Relaxed structures: P3121 Se(10-10) on P3221 SiO2(10-10)

5 cells of Se(10-10) on 4 of SiO2(10-10), with [0001] along [1-210]; the film is strained by −0.1% and −3.1% in the plane and +2.5% along its normal. The learned potential PET-MAD placed the film on the substrate, for up to three pairs of terminations. DFT then relaxed up to 6 Å on each side of the interface, with the rest of the substrate held and the rest of the film rigid, and the same atoms of each slab alone.

The interface (O120Se90Si60), relaxed in r2SCAN+rVV10:
270
Lattice="4.874 0 0 0 21.531 0 0 0 57.6" pbc="T T F"
O 4.473 4.505 6.568
O 4.473 9.888 6.568
O 4.473 15.271 6.568
O 4.473 20.653 6.568
Si 4.843 3.753 7.819
Si 4.843 9.136 7.819
Si 4.843 14.519 7.819
Si 4.843 19.902 7.819
O 4.135 2.419 8.361
O 4.135 7.802 8.361
O 4.135 13.185 8.361
O 4.135 18.567 8.361
O 1.075 4.196 8.915
O 1.075 9.578 8.915
O 1.075 14.961 8.915
O 1.075 20.344 8.915
O 2.128 1.178 9.505
O 2.128 6.56 9.505
O 2.128 11.943 9.505
O 2.128 17.326 9.505
Si 3.595 1.794 9.751
Si 3.595 7.177 9.751
Si 3.595 12.559 9.751
Si 3.595 17.942 9.751
Si 1.16 5.38 10.026
Si 1.16 10.763 10.026
Si 1.16 16.146 10.026
Si 1.16 21.529 10.026
O 4.555 0.599 10.257
O 4.555 5.982 10.257
O 4.555 11.364 10.257
O 4.555 16.747 10.257
O 3.562 2.972 10.853
O 3.562 8.355 10.853
O 3.562 13.738 10.853
O 3.562 19.12 10.853
O 1.696 4.76 11.41
O 1.696 10.143 11.41
O 1.696 15.526 11.41
O 1.696 20.908 11.41
Si 2.619 3.578 12.013
Si 2.619 8.961 12.013
Si 2.619 14.344 12.013
Si 2.619 19.727 12.013
O 1.676 2.396 12.577
O 1.676 7.778 12.577
O 1.676 13.161 12.577
O 1.676 18.544 12.577
O 3.544 4.193 13.178
O 3.544 9.575 13.178
O 3.544 14.958 13.178
O 3.544 20.341 13.178
O 4.529 1.19 13.746
O 4.529 6.573 13.746
O 4.529 11.956 13.746
O 4.529 17.338 13.746
Si 1.132 1.794 13.972
Si 1.132 7.177 13.972
Si 1.132 12.56 13.972
Si 1.132 17.942 13.972
Si 3.569 0 14.272
Si 3.569 5.383 14.272
Si 3.569 10.766 14.272
Si 3.569 16.148 14.272
O 2.092 0.604 14.498
O 2.092 5.987 14.498
O 2.092 11.37 14.498
O 2.092 16.752 14.498
O 1.107 2.984 15.067
O 1.107 8.367 15.067
O 1.107 13.75 15.067
O 1.107 19.133 15.067
O 4.112 4.779 15.665
O 4.112 10.161 15.665
O 4.112 15.544 15.665
O 4.112 20.927 15.665
Si 0.173 3.589 16.233
Si 0.173 8.971 16.233
Si 0.173 14.354 16.233
Si 0.173 19.737 16.233
O 4.112 2.398 16.801
O 4.112 7.781 16.801
O 4.112 13.164 16.801
O 4.112 18.547 16.801
O 1.107 4.193 17.399
O 1.107 9.575 17.399
O 1.107 14.958 17.399
O 1.107 20.341 17.399
O 2.092 1.19 17.967
O 2.092 6.573 17.967
O 2.092 11.956 17.967
O 2.092 17.338 17.967
Si 3.569 1.794 18.193
Si 3.569 7.177 18.193
Si 3.569 12.56 18.193
Si 3.569 17.942 18.193
Si 1.132 0 18.493
Si 1.132 5.383 18.493
Si 1.132 10.766 18.493
Si 1.132 16.148 18.493
O 4.529 0.604 18.719
O 4.529 5.987 18.719
O 4.529 11.37 18.719
O 4.529 16.752 18.719
O 3.544 2.984 19.288
O 3.544 8.367 19.288
O 3.544 13.75 19.288
O 3.544 19.133 19.288
O 1.675 4.779 19.886
O 1.675 10.161 19.886
O 1.675 15.544 19.886
O 1.675 20.927 19.886
Si 2.61 3.589 20.454
Si 2.61 8.971 20.454
Si 2.61 14.354 20.454
Si 2.61 19.737 20.454
O 1.675 2.398 21.022
O 1.675 7.781 21.022
O 1.675 13.164 21.022
O 1.675 18.547 21.022
O 3.544 4.193 21.62
O 3.544 9.575 21.62
O 3.544 14.958 21.62
O 3.544 20.341 21.62
O 4.529 1.19 22.188
O 4.529 6.573 22.188
O 4.529 11.956 22.188
O 4.529 17.338 22.188
Si 1.132 1.794 22.414
Si 1.132 7.177 22.414
Si 1.132 12.56 22.414
Si 1.132 17.942 22.414
Si 3.568 5.388 22.711
Si 3.558 10.772 22.697
Si 3.571 16.154 22.697
Si 3.584 21.497 22.754
O 2.09 5.99 22.942
O 2.084 11.373 22.94
O 2.091 16.742 22.936
O 2.111 0.61 22.955
O 1.118 2.998 23.506
O 1.119 8.403 23.505
O 1.077 13.736 23.481
O 1.146 19.11 23.544
O 4.133 4.819 24.097
O 4.062 10.167 24.089
O 4.186 15.588 24.065
O 4.061 20.736 24.122
Si 0.207 14.395 24.648
Si 0.228 3.669 24.677
Si 0.165 9.022 24.663
Si 0.322 19.756 24.784
O 4.185 2.525 25.324
O 4.215 7.782 25.257
O 4.051 13.328 25.317
O 1.363 14.891 25.637
O 4.759 18.495 25.733
O 1.215 20.717 25.726
O 1.197 4.398 25.765
O 0.959 9.826 25.841
O 2.092 1.519 26.514
O 3.535 16.391 26.506
O 2.276 6.699 26.579
Si 3.583 2.113 26.781
Si 3.72 7.43 26.775
O 2.412 11.684 26.77
Si 3.53 12.837 26.775
Si 2.231 15.519 26.834
Si 1.141 0.284 26.917
Si 1.242 5.536 26.9
Si 1.055 10.885 27.039
Si 4.662 17.452 26.989
O 4.538 0.853 27.235
O 4.704 6.198 27.264
O 4.829 12.037 27.369
O 1.147 16.595 27.435
O 2.905 14.154 27.541
O 3.65 8.718 27.69
O 3.538 3.342 27.799
O 4.221 18.227 28.334
Se 1.968 20.717 28.738
Se 1.822 4.184 28.786
Se 0.701 9.338 28.884
Se 0.331 17.79 29.936
Se 0.874 13.769 30.013
Se 1.555 1.046 30.134
Se 4.076 10.828 30.2
Se 0.376 5.697 30.251
Se 3.4 4.546 30.717
Se 2.408 9.396 30.695
Se 4.03 15.12 30.952
Se 4.5 0.638 31.271
Se 3.767 18.911 31.374
Se 2.479 13.398 31.686
Se 2.157 17.335 31.959
Se 0.89 2.252 33.741
Se 0.894 6.66 33.754
Se 0.889 10.939 33.753
Se 0.808 15.243 33.814
Se 0.845 19.581 33.787
Se 4.099 3.746 34.527
Se 4.101 8.101 34.588
Se 4.119 12.401 34.611
Se 4.087 16.767 34.708
Se 4.068 21.081 34.666
Se 2.472 2.323 35.518
Se 2.472 6.629 35.518
Se 2.472 10.935 35.518
Se 2.472 15.241 35.518
Se 2.472 19.547 35.518
Se 0.858 0.172 37.593
Se 0.858 4.479 37.593
Se 0.858 8.785 37.593
Se 0.858 13.091 37.593
Se 0.858 17.397 37.593
Se 4.088 1.651 38.461
Se 4.088 5.957 38.461
Se 4.088 10.264 38.461
Se 4.088 14.57 38.461
Se 4.088 18.876 38.461
Se 2.472 0.17 39.346
Se 2.472 4.476 39.346
Se 2.472 8.782 39.346
Se 2.472 13.088 39.346
Se 2.472 17.394 39.346
Se 0.858 2.326 41.421
Se 0.858 6.632 41.421
Se 0.858 10.938 41.421
Se 0.858 15.244 41.421
Se 0.858 19.55 41.421
Se 4.088 3.804 42.289
Se 4.088 8.11 42.289
Se 4.088 12.417 42.289
Se 4.088 16.723 42.289
Se 4.088 21.029 42.289
Se 2.472 2.323 43.174
Se 2.472 6.629 43.174
Se 2.472 10.935 43.174
Se 2.472 15.241 43.174
Se 2.472 19.547 43.174
Se 0.858 0.172 45.248
Se 0.858 4.479 45.248
Se 0.858 8.785 45.248
Se 0.858 13.091 45.248
Se 0.858 17.397 45.248
Se 4.088 1.651 46.116
Se 4.088 5.957 46.116
Se 4.088 10.264 46.116
Se 4.088 14.57 46.116
Se 4.088 18.876 46.116
Se 2.451 0.194 46.996
Se 2.451 4.5 46.996
Se 2.451 8.806 46.996
Se 2.451 13.112 46.996
Se 2.451 17.418 46.996
Se 0.712 2.354 49.215
Se 0.712 6.661 49.215
Se 0.712 10.967 49.215
Se 0.712 15.273 49.215
Se 0.712 19.579 49.215
Se 3.97 3.814 50.145
Se 3.97 8.12 50.145
Se 3.97 12.427 50.145
Se 3.97 16.733 50.145
Se 3.97 21.039 50.145
Se 2.317 2.368 50.955
Se 2.317 6.675 50.955
Se 2.317 10.981 50.955
Se 2.317 15.287 50.955
Se 2.317 19.593 50.955

The strained slab of P3121 Se(10-10) alone (Se90), relaxed in r2SCAN+rVV10:
90
Lattice="4.874 0 0 0 21.531 0 0 0 34.56" pbc="T T F"
Se 1.019 0.17 6.727
Se 1.019 4.476 6.727
Se 1.019 8.782 6.727
Se 1.019 13.089 6.727
Se 1.019 17.395 6.727
Se 4.241 1.62 7.576
Se 4.241 5.926 7.576
Se 4.241 10.232 7.576
Se 4.241 14.538 7.576
Se 4.241 18.844 7.576
Se 2.6 0.151 8.474
Se 2.6 4.457 8.474
Se 2.6 8.764 8.474
Se 2.6 13.07 8.474
Se 2.6 17.376 8.474
Se 0.889 2.296 10.662
Se 0.889 6.603 10.662
Se 0.889 10.909 10.662
Se 0.889 15.215 10.662
Se 0.889 19.521 10.662
Se 4.125 3.774 11.54
Se 4.125 8.08 11.54
Se 4.125 12.387 11.54
Se 4.125 16.693 11.54
Se 4.125 20.999 11.54
Se 2.489 2.28 12.416
Se 2.489 6.587 12.416
Se 2.489 10.893 12.416
Se 2.489 15.199 12.416
Se 2.489 19.505 12.416
Se 0.875 0.13 14.491
Se 0.875 4.436 14.491
Se 0.875 8.743 14.491
Se 0.875 13.049 14.491
Se 0.875 17.355 14.491
Se 4.105 1.609 15.359
Se 4.105 5.915 15.359
Se 4.105 10.221 15.359
Se 4.105 14.527 15.359
Se 4.105 18.834 15.359
Se 2.489 0.127 16.244
Se 2.489 4.434 16.244
Se 2.489 8.74 16.244
Se 2.489 13.046 16.244
Se 2.489 17.352 16.244
Se 0.875 2.283 18.318
Se 0.875 6.59 18.318
Se 0.875 10.896 18.318
Se 0.875 15.202 18.318
Se 0.875 19.508 18.318
Se 4.105 3.762 19.187
Se 4.105 8.068 19.187
Se 4.105 12.374 19.187
Se 4.105 16.681 19.187
Se 4.105 20.987 19.187
Se 2.489 2.28 20.071
Se 2.489 6.587 20.071
Se 2.489 10.893 20.071
Se 2.489 15.199 20.071
Se 2.489 19.505 20.071
Se 0.875 0.13 22.146
Se 0.875 4.436 22.146
Se 0.875 8.743 22.146
Se 0.875 13.049 22.146
Se 0.875 17.355 22.146
Se 4.105 1.609 23.014
Se 4.105 5.915 23.014
Se 4.105 10.221 23.014
Se 4.105 14.527 23.014
Se 4.105 18.834 23.014
Se 2.468 0.151 23.894
Se 2.468 4.458 23.894
Se 2.468 8.764 23.894
Se 2.468 13.07 23.894
Se 2.468 17.376 23.894
Se 0.729 2.312 26.113
Se 0.729 6.619 26.113
Se 0.729 10.925 26.113
Se 0.729 15.231 26.113
Se 0.729 19.537 26.113
Se 3.987 3.772 27.042
Se 3.987 8.078 27.042
Se 3.987 12.384 27.042
Se 3.987 16.691 27.042
Se 3.987 20.997 27.042
Se 2.334 2.326 27.852
Se 2.334 6.632 27.852
Se 2.334 10.939 27.852
Se 2.334 15.245 27.852
Se 2.334 19.551 27.852

The interface (O120Se90Si60), relaxed in r2SCAN+rVV10:
270
Lattice="4.874 0 0 0 21.531 0 0 0 56" pbc="T T F"
O 0.984 3.945 6.519
O 0.984 9.328 6.519
O 0.984 14.711 6.519
O 0.984 20.094 6.519
O 2.753 0.761 6.757
O 2.753 6.143 6.757
O 2.753 11.526 6.757
O 2.753 16.909 6.757
Si 1.468 5.165 7.308
Si 1.468 10.547 7.308
Si 1.468 15.93 7.308
Si 1.468 21.313 7.308
Si 3.839 1.584 7.526
Si 3.839 6.967 7.526
Si 3.839 12.349 7.526
Si 3.839 17.732 7.526
O 0.406 1.032 7.614
O 0.406 6.415 7.614
O 0.406 11.797 7.614
O 0.406 17.18 7.614
O 3.558 2.802 8.47
O 3.558 8.185 8.47
O 3.558 13.568 8.47
O 3.558 18.95 8.47
O 1.97 4.863 8.872
O 1.97 10.246 8.872
O 1.97 15.629 8.872
O 1.97 21.011 8.872
Si 2.636 3.586 9.567
Si 2.636 8.969 9.567
Si 2.636 14.352 9.567
Si 2.636 19.735 9.567
O 1.626 2.47 10.142
O 1.626 7.852 10.142
O 1.626 13.235 10.142
O 1.626 18.618 10.142
O 3.572 4.16 10.754
O 3.572 9.543 10.754
O 3.572 14.926 10.754
O 3.572 20.308 10.754
O 4.532 1.18 11.277
O 4.532 6.563 11.277
O 4.532 11.946 11.277
O 4.532 17.329 11.277
Si 1.129 1.802 11.522
Si 1.129 7.185 11.522
Si 1.129 12.568 11.522
Si 1.129 17.95 11.522
Si 3.569 0 11.822
Si 3.569 5.383 11.822
Si 3.569 10.766 11.822
Si 3.569 16.148 11.822
O 2.092 0.604 12.048
O 2.092 5.987 12.048
O 2.092 11.37 12.048
O 2.092 16.752 12.048
O 1.107 2.984 12.617
O 1.107 8.367 12.617
O 1.107 13.75 12.617
O 1.107 19.133 12.617
O 4.112 4.779 13.215
O 4.112 10.161 13.215
O 4.112 15.544 13.215
O 4.112 20.927 13.215
Si 0.173 3.589 13.783
Si 0.173 8.971 13.783
Si 0.173 14.354 13.783
Si 0.173 19.737 13.783
O 4.112 2.398 14.351
O 4.112 7.781 14.351
O 4.112 13.164 14.351
O 4.112 18.547 14.351
O 1.107 4.193 14.949
O 1.107 9.575 14.949
O 1.107 14.958 14.949
O 1.107 20.341 14.949
O 2.092 1.19 15.518
O 2.092 6.573 15.518
O 2.092 11.956 15.518
O 2.092 17.338 15.518
Si 3.569 1.794 15.743
Si 3.569 7.177 15.743
Si 3.569 12.56 15.743
Si 3.569 17.942 15.743
Si 1.132 0 16.044
Si 1.132 5.383 16.044
Si 1.132 10.766 16.044
Si 1.132 16.148 16.044
O 4.529 0.604 16.269
O 4.529 5.987 16.269
O 4.529 11.37 16.269
O 4.529 16.752 16.269
O 3.544 2.984 16.838
O 3.544 8.367 16.838
O 3.544 13.75 16.838
O 3.544 19.133 16.838
O 1.675 4.779 17.436
O 1.675 10.161 17.436
O 1.675 15.544 17.436
O 1.675 20.927 17.436
Si 2.61 3.589 18.004
Si 2.61 8.971 18.004
Si 2.61 14.354 18.004
Si 2.61 19.737 18.004
O 1.675 2.398 18.572
O 1.675 7.781 18.572
O 1.675 13.164 18.572
O 1.675 18.547 18.572
O 3.544 4.193 19.17
O 3.544 9.575 19.17
O 3.544 14.958 19.17
O 3.544 20.341 19.17
O 4.529 1.19 19.739
O 4.529 6.573 19.739
O 4.529 11.956 19.739
O 4.529 17.338 19.739
Si 1.132 1.794 19.965
Si 1.132 7.177 19.965
Si 1.132 12.56 19.965
Si 1.132 17.942 19.965
Si 3.569 0 20.265
Si 3.569 5.383 20.265
Si 3.569 10.766 20.265
Si 3.569 16.148 20.265
O 2.092 0.604 20.491
O 2.092 5.987 20.491
O 2.092 11.37 20.491
O 2.092 16.752 20.491
O 1.107 2.984 21.059
O 1.107 8.367 21.059
O 1.107 13.75 21.059
O 1.107 19.133 21.059
O 4.132 4.793 21.658
O 4.122 10.17 21.659
O 4.111 15.538 21.655
O 4.133 20.951 21.658
Si 0.183 3.595 22.228
Si 0.183 8.981 22.232
Si 0.168 14.344 22.226
Si 0.173 19.743 22.219
O 4.133 7.757 22.744
O 4.101 2.427 22.797
O 4.065 18.608 22.804
O 4.117 13.19 22.87
O 1.111 4.137 23.426
O 1.135 14.941 23.366
O 1.121 20.302 23.396
O 1.062 9.585 23.451
O 2.081 1.188 23.798
O 2.094 6.504 23.831
O 2.019 17.37 23.809
O 2.127 11.939 23.976
Si 3.546 1.763 24.147
Si 3.562 7.111 24.099
Si 3.495 17.927 24.143
Si 3.576 12.588 24.269
Si 1.155 0.025 24.413
Si 1.098 16.183 24.391
Si 1.141 5.374 24.477
Si 1.145 10.796 24.544
O 4.533 0.581 24.647
O 4.463 16.713 24.585
O 4.516 5.937 24.653
O 4.552 11.41 24.791
O 3.407 8.317 25.177
O 3.406 2.852 25.342
O 3.457 13.771 25.385
O 3.384 18.984 25.37
O 1.705 15.658 25.79
O 1.843 21.039 25.782
O 1.73 4.784 25.867
O 1.731 10.154 25.927
Si 2.177 8.623 26.182
Si 2.211 19.559 26.327
Si 2.235 3.333 26.354
Si 2.223 14.228 26.352
O 1.147 7.551 26.586
O 1.256 13.093 26.759
O 1.06 18.645 26.803
O 1.23 2.336 26.979
Se 4.645 16.907 27.748
Se 4.824 0.296 28.003
Se 3.684 7.989 28.14
Se 4.328 12.226 28.211
Se 3.598 3.476 28.411
Se 3.306 20.009 28.445
Se 3.099 15.158 28.496
Se 0.332 5.246 28.921
Se 0.522 9.434 29.134
Se 1.321 16.622 29.387
Se 1.518 21.271 29.55
Se 0.99 13.076 29.795
Se 2.057 7.8 29.875
Se 2.703 11.501 29.882
Se 1.847 3.859 29.989
Se 3.928 0.928 32.222
Se 3.928 5.309 32.222
Se 3.925 18.099 32.219
Se 3.966 9.397 32.275
Se 3.95 13.736 32.267
Se 0.717 2.334 33.131
Se 0.73 10.91 33.078
Se 0.724 15.23 33.092
Se 0.715 19.523 33.086
Se 0.733 6.68 33.171
Se 2.346 0.827 33.992
Se 2.346 5.133 33.992
Se 2.346 9.44 33.992
Se 2.346 13.746 33.992
Se 2.346 18.052 33.992
Se 3.96 2.983 36.067
Se 3.96 7.289 36.067
Se 3.96 11.596 36.067
Se 3.96 15.902 36.067
Se 3.96 20.208 36.067
Se 0.73 0.156 36.935
Se 0.73 4.462 36.935
Se 0.73 8.768 36.935
Se 0.73 13.074 36.935
Se 0.73 17.38 36.935
Se 2.346 2.98 37.82
Se 2.346 7.287 37.82
Se 2.346 11.593 37.82
Se 2.346 15.899 37.82
Se 2.346 20.205 37.82
Se 3.96 0.83 39.895
Se 3.96 5.136 39.895
Se 3.96 9.443 39.895
Se 3.96 13.749 39.895
Se 3.96 18.055 39.895
Se 0.73 2.309 40.763
Se 0.73 6.615 40.763
Se 0.73 10.921 40.763
Se 0.73 15.227 40.763
Se 0.73 19.534 40.763
Se 2.346 0.827 41.648
Se 2.346 5.133 41.648
Se 2.346 9.44 41.648
Se 2.346 13.746 41.648
Se 2.346 18.052 41.648
Se 3.96 2.983 43.722
Se 3.96 7.289 43.722
Se 3.96 11.596 43.722
Se 3.96 15.902 43.722
Se 3.96 20.208 43.722
Se 0.73 0.156 44.591
Se 0.73 4.462 44.591
Se 0.73 8.768 44.591
Se 0.73 13.074 44.591
Se 0.73 17.38 44.591
Se 2.368 3.004 45.47
Se 2.368 7.311 45.47
Se 2.368 11.617 45.47
Se 2.368 15.923 45.47
Se 2.368 20.229 45.47
Se 4.106 0.859 47.689
Se 4.106 5.165 47.689
Se 4.106 9.471 47.689
Se 4.106 13.778 47.689
Se 4.106 18.084 47.689
Se 0.848 2.319 48.619
Se 0.848 6.625 48.619
Se 0.848 10.931 48.619
Se 0.848 15.237 48.619
Se 0.848 19.543 48.619
Se 2.502 0.873 49.429
Se 2.502 5.179 49.429
Se 2.502 9.485 49.429
Se 2.502 13.791 49.429
Se 2.502 18.098 49.429
